Relaxed structures: amorphous Si86P8La6 oxide

A learned potential made each cell by melting and quenching, and DFT then relaxed it at 0 K.

A cell of the glass, with its volume free (La2O66P2Si29), relaxed in r2SCAN+rVV10:
99
Lattice="11.2045 0 0 0 11.2045 0 0 0 11.2045" pbc="T T T"
Si 5.495 8.558 0.137
O 6.804 0.095 0.424
Si 7.936 10.165 0.492
O 5.306 7.109 0.81
Si 6.846 1.606 1.029
Si 6.215 5.74 1.028
O 4.694 9.626 0.995
O 10.686 1.373 1.168
O 2.391 10.823 1.204
Si 1.924 4.199 1.301
O 2.158 5.773 1.485
O 5.36 1.897 1.609
O 5.339 4.577 1.74
O 3.156 3.287 1.757
Si 3.36 9.726 1.901
O 8.377 9.653 1.932
O 2.623 8.284 1.974
O 0.705 3.571 2.115
O 7.318 6.078 2.2
O 7.881 1.462 2.296
Si 4.678 3.194 2.273
Si 0.036 2.156 2.462
Si 1.945 6.945 2.558
O 0.358 7.188 2.779
O 0.97 1.119 3.297
O 10.028 2.642 3.371
O 7.669 3.752 3.427
Si 8.865 9.725 3.445
O 3.817 10.176 3.374
Si 8.473 2.358 3.501
Si 7.921 5.346 3.523
O 9.507 5.671 3.557
O 10.176 10.662 3.555
Si 10.359 7.009 3.834
O 9.299 8.224 3.848
O 4.745 2.943 3.886
O 2.658 6.374 3.897
O 1.387 9.789 4.205
Si 0.395 11.085 4.184
O 7.632 10.331 4.303
Si 2.959 9.818 4.708
O 8.382 1.611 4.925
O 7.277 5.747 4.964
Si 3.387 6.773 5.273
O 11.06 6.895 5.303
O 3.462 8.389 5.278
Si 7.505 0.338 5.395
O 6.013 0.996 5.441
Si 5.113 2.379 5.372
O 4.813 6.06 5.442
O 0.154 0.392 5.675
O 3.051 10.957 5.772
Si 6.124 5.293 6.028
O 5.879 3.658 6.101
O 3.823 1.985 6.246
O 2.511 6.261 6.541
O 9.742 8.709 6.612
O 8.126 10.86 6.716
Si 10.607 7.377 6.756
Si 3.389 0.627 7.138
Si 0.242 0.695 7.241
O 9.692 6.115 7.405
O 10.652 2.108 7.493
O 6.504 5.696 7.555
Si 9.153 9.933 7.56
O 1.798 0.707 7.732
O 0.621 7.521 7.807
O 4.299 10.539 7.813
Si 2.158 7.006 7.921
O 10.481 10.795 7.989
O 3.114 8.246 8.152
O 7.914 1.904 8.254
Si 9.41 2.314 8.524
O 4.111 1.557 8.577
O 9.119 4.012 8.601
O 0.199 4.772 8.68
P 9.963 5.295 8.718
O 8.382 9.178 8.728
O 2.305 3.257 8.752
Si 3.873 9.447 8.893
La 7.422 7.225 9.123
La 6.495 3.466 9.195
O 2.378 5.96 9.154
Si 1.627 4.57 9.445
P 3.369 2.421 9.565
O 5.068 8.657 9.74
O 9.552 6.144 9.86
O 10.014 1.88 9.96
O 2.892 10.104 9.983
O 4.298 3.379 10.24
O 0.556 11.139 10.511
O 2.627 1.522 10.588
O 6.76 5.489 10.725
Si 2.11 11.183 10.861
Si 10.393 0.676 10.957
O 1.457 4.134 10.953
O 9.264 10.722 10.973
O 7.259 2.662 11.129
O 7.116 8.823 11.155

A cell of the glass, with its volume free (La3O68P3Si28), relaxed in r2SCAN+rVV10:
102
Lattice="11.4999 0 0 0 11.4999 0 0 0 11.4999" pbc="T T T"
La 10.281 4.013 0.215
O 1.323 7.425 0.199
O 0.566 11.095 0.23
O 10.352 6.355 0.267
Si 2.54 8.396 0.601
O 7.442 10.817 0.707
Si 4.934 1.485 0.843
O 8.142 3.792 0.795
Si 6.638 4.247 0.831
O 5.614 2.987 0.869
O 3.389 1.409 1.028
O 3.869 7.687 1.337
Si 5.376 8.33 1.34
O 2.153 9.561 1.636
O 6.569 7.412 1.946
La 1.288 0.928 2.007
Si 6.623 10.856 2.101
O 5.844 0.821 2.172
O 10.565 2.326 2.179
O 5.472 9.722 2.18
O 6.462 4.868 2.387
Si 6.973 6.289 3.018
O 0.915 7.762 2.968
Si 1.329 9.318 3.014
O 4.145 3.707 3.063
O 1.68 3.1 3.171
O 11.188 5.517 3.222
O 2.38 5.49 3.274
O 8.548 6.086 3.344
O 0.356 10.518 3.254
O 7.67 10.65 3.341
P 2.775 4.002 3.599
O 3.02 0.322 3.664
Si 10.106 2.306 3.697
Si 1.027 6.334 3.665
La 6.136 2.84 3.761
O 8.679 1.476 4.008
Si 9.807 5.377 4.086
O 2.55 9.351 4.201
O 9.6 3.773 4.256
O 6.132 6.623 4.374
Si 8.045 0.096 4.593
O 11.285 1.557 4.589
P 2.837 10.773 4.699
O 6.53 0.597 5.075
O 2.978 3.956 5.176
O 1.098 6.545 5.26
O 6.46 4.395 5.369
O 10.046 6.132 5.5
O 4.156 10.627 5.539
O 4.412 1.707 5.674
O 1.662 11.13 5.653
Si 0.65 0.936 5.82
P 6.091 5.839 5.766
O 8.876 10.984 5.818
Si 5.206 0.305 5.986
Si 3.172 2.695 6.181
O 1.726 2.029 6.318
Si 11.389 6.535 6.328
O 4.86 6.062 6.52
O 7.363 6.439 6.497
O 11.12 0.45 6.927
O 11.317 7.966 7.074
Si 9.667 11.319 7.237
O 0.167 5.375 7.401
O 5.753 11.327 7.407
O 6.974 8.889 7.495
O 3.764 3.102 7.583
Si 7.528 7.382 7.815
O 8.81 0.97 7.995
O 9.901 9.95 8.064
O 9.077 7.461 8.199
Si 10.369 8.421 8.323
Si 6.151 10.026 8.31
O 2.616 5.257 8.537
Si 1.026 4.944 8.67
O 0.906 3.334 8.804
Si 3.7 4.09 8.839
O 4.791 9.337 8.819
O 6.829 6.686 9.082
O 5.187 4.563 9.153
O 1.607 0.839 9.437
Si 9.215 1.602 9.478
O 7.023 10.527 9.561
O 9.62 3.114 9.687
O 11.097 8.128 9.744
O 10.441 0.585 9.865
Si 1.718 2.413 9.862
Si 5.681 5.91 9.881
O 0.472 5.61 10.022
O 4.407 6.907 9.958
O 3.146 3.141 10.073
Si 4.483 8.514 10.156
Si 0.383 0.566 10.54
O 7.984 1.26 10.483
O 3.085 9.06 10.728
Si 6.999 0.048 10.813
Si 11.491 6.969 10.857
O 5.504 0.642 11.064
O 0.712 2.209 11.177
O 6.2 5.437 11.335
O 5.668 8.704 11.278

A cell of the glass, with its volume free (LaO67P3Si29), relaxed in r2SCAN+rVV10:
100
Lattice="11.1725 0 0 0 11.1725 0 0 0 11.1725" pbc="T T T"
O 6.403 7.115 0.054
O 8.497 1.056 0.284
O 2.122 7.711 0.532
O 0.912 3.411 0.642
Si 1.133 8.981 0.594
O 10.834 8.293 0.794
O 8.313 8.621 0.896
O 5.307 2.209 1.073
O 3.383 0.421 1.159
O 4.228 6.364 1.177
P 9.391 4.084 1.533
Si 2.792 6.836 1.721
O 1.207 10.062 1.804
O 10.609 4.995 1.902
Si 9.594 8.434 1.865
Si 0.926 4.302 1.984
O 8.205 4.96 1.951
Si 4.49 1.196 2.076
O 1.982 5.479 2.057
O 9.472 2.772 2.192
O 9.952 9.786 2.742
O 5.65 0.241 2.78
O 9.293 7.195 2.896
O 2.717 7.79 3.006
Si 0.283 10.37 3.086
O 3.861 2.139 3.22
O 6.725 6.487 3.153
La 8.126 1.055 3.294
O 0.969 3.352 3.256
Si 8.234 5.984 3.257
O 0.121 0.778 3.364
O 5.4 8.633 3.415
O 3.628 10.29 3.655
Si 5.365 10.182 3.908
Si 2.662 9.047 4.025
O 7.105 2.865 4.128
Si 0.645 2.098 4.207
Si 5.96 7.384 4.249
O 1.101 9.582 4.229
O 7.265 10.128 4.23
O 8.427 5.115 4.614
Si 3.49 2.452 4.771
O 4.707 6.521 4.791
O 2.014 1.831 4.989
O 3.631 4.043 5.062
O 10.687 2.393 5.29
Si 7.392 3.951 5.255
O 7.071 7.861 5.358
O 8.71 0.765 5.488
O 3.033 8.46 5.478
Si 7.878 9.306 5.525
O 5.265 10.405 5.528
O 9.537 9.108 5.552
Si 4.568 5.204 5.717
O 6.071 4.677 5.849
O 4.347 1.634 5.858
Si 9.991 1.278 6.274
Si 4.461 0.171 6.538
O 7.942 3.295 6.634
O 10.935 11.149 6.574
Si 10.643 9.556 6.715
O 0.928 8.89 6.923
Si 2.538 9.055 6.891
O 3.08 10.597 7.004
O 7.551 9.767 7.076
O 3.974 5.658 7.158
O 0.422 4.936 7.282
O 9.856 2.039 7.723
O 5.399 0.442 7.825
Si 8.613 3.008 8.043
O 3.235 8.121 8.023
O 9.888 9.137 8.109
Si 3.482 6.572 8.391
Si 8.389 9.62 8.444
P 0.915 4.994 8.644
O 8.868 4.464 8.7
O 2.068 5.979 8.953
O 7.778 2.184 9.236
O 1.424 3.607 9.193
O 8.661 11.055 9.199
Si 5.159 0.753 9.362
O 7.637 8.655 9.488
O 4.976 2.341 9.634
O 4.479 6.455 9.642
O 11.06 5.456 9.754
O 3.943 11.025 9.883
Si 9.483 5.163 9.991
P 7.924 0.887 10.118
O 6.476 0.301 10.215
O 1.876 1.402 10.419
O 8.822 6.53 10.464
Si 1.891 2.987 10.62
O 1.694 9.989 10.615
Si 7.797 7.742 10.801
Si 2.694 0.085 10.875
Si 4.875 3.184 11.02
O 5.696 4.571 11.028
O 3.309 3.592 11.105
Si 5.169 6.12 11.06
O 9.325 4.016 11.164

A cell of the glass, with its volume free (La2O66P2Si29), relaxed in r2SCAN+rVV10:
99
Lattice="11.2604 0 0 0 11.2604 0 0 0 11.2604" pbc="T T T"
O 1.075 0.16 0.031
O 2.529 6.595 0.037
O 6.924 9.577 0.027
O 9.813 0.7 0.08
Si 7.263 2.954 0.092
O 5.788 2.314 0.231
O 4.783 8.005 0.269
O 3.23 1.668 0.376
Si 6.377 8.05 0.445
O 10.626 9.486 0.557
O 0.059 6.902 0.709
Si 10.945 11.061 0.755
O 3.306 10.338 0.876
Si 4.548 2.033 1.26
Si 10.649 8.148 1.445
O 7.889 2.837 1.582
O 6.717 7.447 1.937
O 9.163 7.72 1.866
O 4.849 0.735 2.197
O 4.196 3.33 2.15
O 10.794 0.182 2.303
O 8.644 5.2 2.279
Si 3.917 10.65 2.365
Si 8.089 6.702 2.465
Si 8.662 3.619 2.754
O 0.132 8.491 2.848
O 10.083 2.797 2.924
O 4.702 9.405 2.934
O 5.337 5.443 3.228
O 2.566 11.042 3.23
Si 10.427 1.264 3.437
Si 4.559 4.09 3.537
O 7.878 6.887 4.096
La 4.842 7.478 4.052
O 7.953 3.623 4.195
O 9.156 0.745 4.307
Si 10.826 8.46 4.34
Si 2.008 0.67 4.446
O 0.457 1.13 4.382
O 2.75 2.088 4.442
O 5.415 3.029 4.446
O 3.231 4.526 4.461
O 9.224 8.944 4.507
O 10.806 6.937 4.899
P 8.08 8.062 5.111
Si 6.801 3.162 5.244
Si 2.37 3.411 5.287
O 0.445 9.394 5.266
O 0.779 3.783 5.376
O 6.796 8.748 5.361
O 3.085 8.572 5.463
Si 8.812 1.187 5.829
O 2.215 11.118 5.833
O 7.301 1.755 5.89
Si 1.911 9.534 5.978
O 9.869 2.366 6.227
O 5.261 6.469 6.327
Si 10.145 6.562 6.34
O 6.652 4.214 6.446
O 9.906 4.991 6.379
O 8.678 7.365 6.368
Si 10.822 3.642 6.452
O 2.801 3.065 6.794
O 8.917 11.151 6.815
Si 5.724 5.252 7.269
La 4.65 8.538 7.429
O 11.025 7.195 7.517
O 1.626 9.146 7.548
O 4.624 10.805 7.485
O 0.157 3.639 7.932
O 4.467 4.529 8.011
Si 3.513 3.253 8.225
Si 0.346 8.501 8.309
Si 9.435 10.876 8.319
O 10.417 9.607 8.401
O 6.648 5.751 8.527
O 4.45 2 8.633
Si 4.482 0.391 8.797
O 10.113 0.998 8.798
O 6.442 8.97 8.903
O 3.695 7.5 9.126
O 2.326 3.43 9.339
Si 0.743 3.804 9.415
O 8.208 10.632 9.399
O 0.806 7.968 9.746
O 3.16 11.206 9.651
O 5.831 0.017 9.793
P 6.819 10.091 9.797
O 0.611 5.323 9.94
Si 6.469 5.682 10.128
Si 9.817 1.804 10.178
O 8.285 2.331 10.243
O 11.018 2.89 10.351
O 4.911 5.628 10.583
Si 3.943 6.946 10.584
Si 1.032 6.676 10.699
O 7.161 7.032 10.726
O 7.207 4.481 10.872
Si 2.683 0.209 11.17

A cell of the glass, with its volume free (La3O68P3Si28), relaxed in r2SCAN+rVV10:
102
Lattice="11.3786 0 0 0 11.3786 0 0 0 11.3786" pbc="T T T"
O 6.249 0.372 0.125
Si 6.717 6.999 0.128
Si 10.945 10.018 0.249
O 9.814 4.467 0.611
O 1.052 9.398 0.619
O 5.244 6.732 0.741
P 5.528 1.614 0.848
O 9.74 9.121 0.834
O 10.884 0.093 0.905
P 11.276 4.088 1.037
O 7.726 7.587 1.235
O 4.138 1.324 1.304
O 2.659 7.364 1.332
O 3.458 9.869 1.48
O 11.303 2.71 1.603
Si 2.156 8.873 1.636
La 1.703 0.876 1.698
La 8.902 1.615 1.651
O 6.541 2.112 1.821
Si 4.135 6.892 1.894
Si 9.02 8.211 1.957
O 0.342 5.117 2.097
O 5.976 9.994 2.061
O 10.173 7.123 2.371
P 4.657 9.695 2.605
O 3.968 5.515 2.7
O 4.512 8.12 2.918
O 1.571 9.244 3.137
O 8.518 0.13 3.159
Si 11.158 6.198 3.236
O 9.105 3.158 3.264
O 8.557 8.909 3.311
O 4.089 10.423 3.784
O 5.086 3.443 3.925
O 1.137 6.873 3.853
O 1.072 1.235 4.064
Si 4.564 4.947 4.097
Si 8.228 10.285 4.11
O 10.418 5.597 4.516
O 5.876 5.799 4.482
Si 1.266 8.37 4.483
Si 8.806 2.822 4.787
O 7.343 2.119 4.935
O 6.841 10.198 4.939
Si 5.788 2.541 5.12
O 3.406 5.145 5.23
O 11.214 8.669 5.161
O 8.14 6.726 5.348
Si 0.149 1.29 5.393
O 4.774 1.374 5.373
O 10.047 1.899 5.386
O 9.212 10.339 5.398
La 3.026 0.168 5.528
O 2.375 8.786 5.637
Si 9.306 5.64 5.691
Si 6.553 6.63 5.669
O 5.748 8.02 5.696
O 8.743 4.135 5.783
Si 10.56 9.875 6.046
O 0.212 11.122 5.969
Si 6.236 9.467 6.225
O 5.789 3.501 6.43
O 1.105 1.96 6.573
Si 2.853 5.29 6.746
O 5.071 10.453 6.734
O 1.511 4.408 6.928
O 6.415 5.929 7.139
O 9.931 6.113 7.11
O 2.312 6.748 7.124
Si 2.478 8.318 7.25
Si 5.62 4.581 7.568
O 7.043 9.087 7.596
O 10.258 9.389 7.554
Si 1.242 3.053 7.753
O 4.054 4.935 7.77
O 2.962 11.29 7.829
O 3.82 8.735 8.037
O 1.328 9.04 8.097
Si 4.183 10.344 8.121
Si 9.773 6.565 8.645
Si 11.252 8.937 8.756
O 0.054 2.919 8.911
O 6.268 4.003 8.927
O 2.399 3.034 8.952
O 8.645 7.666 8.977
O 11.104 7.35 9.131
Si 7.437 8.712 9.117
O 6.815 1.318 9.185
O 5.098 10.629 9.415
O 9.494 5.231 9.519
O 7.653 10.19 9.828
Si 6.638 2.781 9.876
O 10.945 9.899 10.007
Si 6.461 11.289 9.953
Si 1.23 2.866 10.112
O 6.475 7.91 10.178
O 8.094 3.144 10.587
Si 8.69 4.659 10.776
O 1.536 1.637 11.031
O 5.464 2.655 11.011
O 7.435 5.574 11.149
O 0.815 4.176 11.16

A cell of the glass, with its volume free (LaO67P3Si29), relaxed in r2SCAN+rVV10:
100
Lattice="11.1135 0 0 0 11.1135 0 0 0 11.1135" pbc="T T T"
O 3.943 6.057 0.062
O 7.869 5.072 0.217
O 5.228 9.469 0.419
O 3.96 2.225 0.452
O 0.151 4.009 0.557
O 1.487 1.822 0.763
Si 0.003 2.406 0.962
O 8.088 2.457 0.978
O 5.89 3.606 1.301
Si 7.482 3.96 1.271
O 2.389 7.339 1.323
O 10.318 6.374 1.357
O 5.781 0.811 1.577
Si 5.053 2.278 1.624
Si 3.512 6.188 1.628
Si 5.353 10.371 1.751
O 2.922 4.857 2.312
O 8.486 8 2.342
O 3.88 10.448 2.44
O 10.556 2.181 2.466
O 4.686 6.841 2.574
Si 9.877 7.141 2.65
O 1.365 10.879 2.599
O 7.793 4.463 2.807
O 6.367 9.599 2.75
O 4.535 2.517 3.169
P 2.54 10.303 3.213
O 11.018 8.124 3.257
Si 7.441 8.604 3.391
O 2.506 8.764 3.505
O 0.782 3.944 3.657
Si 2.091 4.808 3.736
Si 10.765 2.829 3.928
O 5.465 4.945 3.933
O 9.493 6.16 3.906
P 5.313 6.457 3.921
O 6.594 7.257 3.998
O 1.736 6.328 4.075
Si 1.259 7.868 4.057
Si 8.566 4.867 4.164
Si 4.604 3.573 4.384
O 9.451 3.56 4.511
O 8.204 9.252 4.63
O 2.841 10.916 4.632
O 3.135 4.122 4.773
O 4.343 6.799 5.056
O 0.076 1.863 5.159
O 7.638 5.227 5.489
O 1.117 8.332 5.583
O 5.127 0.416 5.734
O 5.354 3.015 5.677
O 4.385 9.083 5.824
Si 3.819 10.598 5.878
Si 8.769 9.219 6.143
O 9.749 7.928 6.422
O 9.721 10.502 6.421
P 4.425 7.654 6.467
Si 5.564 1.706 6.611
Si 11.025 2.17 6.751
O 5.847 7.376 6.887
Si 0.224 7.938 6.856
O 7.092 1.538 7.048
O 0.669 3.621 7.036
O 9.634 5.138 7.003
Si 8.038 5.294 7.077
O 7.496 9.176 7.123
O 3.04 10.921 7.249
O 9.52 2.369 7.296
O 3.296 7.314 7.312
O 0.628 6.454 7.406
O 0.45 0.85 7.542
Si 11.084 4.981 7.617
Si 10.688 10.602 7.747
O 7.475 3.986 7.845
O 4.615 1.77 7.93
O 0.413 9.193 7.883
Si 8.059 2.471 7.951
O 7.755 6.566 8.078
Si 6.964 8.052 8.204
Si 3.684 0.577 8.534
O 9.728 10.69 9.027
O 10.908 4.727 9.23
O 5.631 8.232 9.163
O 4.582 10.612 9.318
O 2.602 1.183 9.543
O 8.028 2.032 9.488
O 8.001 8.635 9.485
Si 4.674 9.171 10.029
O 2.206 3.683 10.117
O 3.195 8.444 10.1
Si 8.991 9.786 10.182
O 1.421 6.218 10.309
Si 0.943 4.646 10.402
La 9.274 6.666 10.531
Si 2.576 2.227 10.774
Si 2.676 7.11 10.816
Si 8.594 1.477 10.899
O 10.207 1.66 10.975
O 9.948 8.831 11.004
O 8.217 11 11.018
